Relaxed crystal structures

ScRuB2 (Pnma), relaxed in r2SCAN:
{"group": "Pnma", "cell": {"a": 5.646, "b": 5.172, "c": 6.132}, "sites": [["Sc", "4c", 0.0112, 0.25, 0.1705], ["Ru", "4c", 0.1805, 0.25, 0.679], ["B", "8d", 0.1415, 0.582, 0.4668]]}

BaMgZn2 (Pnma), relaxed in r2SCAN:
{"group": "Pnma", "cell": {"a": 7.6, "b": 7.055, "c": 8.022}, "sites": [["Ba", "4c", 0.0161, 0.25, 0.1514], ["Mg", "4c", 0.3348, 0.25, 0.8079], ["Zn", "8d", 0.1421, 0.0737, 0.5462]]}

TbOsB2 (Pnma), relaxed in r2SCAN:
{"group": "Pnma", "cell": {"a": 5.893, "b": 5.315, "c": 6.384}, "sites": [["Tb", "4c", 0.009, 0.25, 0.164], ["Os", "4c", 0.1771, 0.25, 0.6806], ["B", "8d", 0.136, 0.5825, 0.459]]}

HfTcB2 (Pnma), relaxed in r2SCAN:
{"group": "Pnma", "cell": {"a": 5.668, "b": 5.221, "c": 6.164}, "sites": [["Hf", "4c", 0.0111, 0.25, 0.1687], ["Tc", "4c", 0.1798, 0.25, 0.6793], ["B", "8d", 0.1442, 0.58, 0.4674]]}

TiTcB2 (Pnma), relaxed in r2SCAN:
{"group": "Pnma", "cell": {"a": 5.462, "b": 5.162, "c": 5.995}, "sites": [["Ti", "4c", 0.015, 0.25, 0.1743], ["Tc", "4c", 0.1832, 0.25, 0.6792], ["B", "8d", 0.1477, 0.5799, 0.4749]]}

DyRuB2 (Pnma), relaxed in r2SCAN:
{"group": "Pnma", "cell": {"a": 5.878, "b": 5.3, "c": 6.344}, "sites": [["Dy", "4c", 0.0095, 0.25, 0.1631], ["Ru", "4c", 0.1823, 0.25, 0.682], ["B", "8d", 0.1308, 0.5843, 0.4605]]}
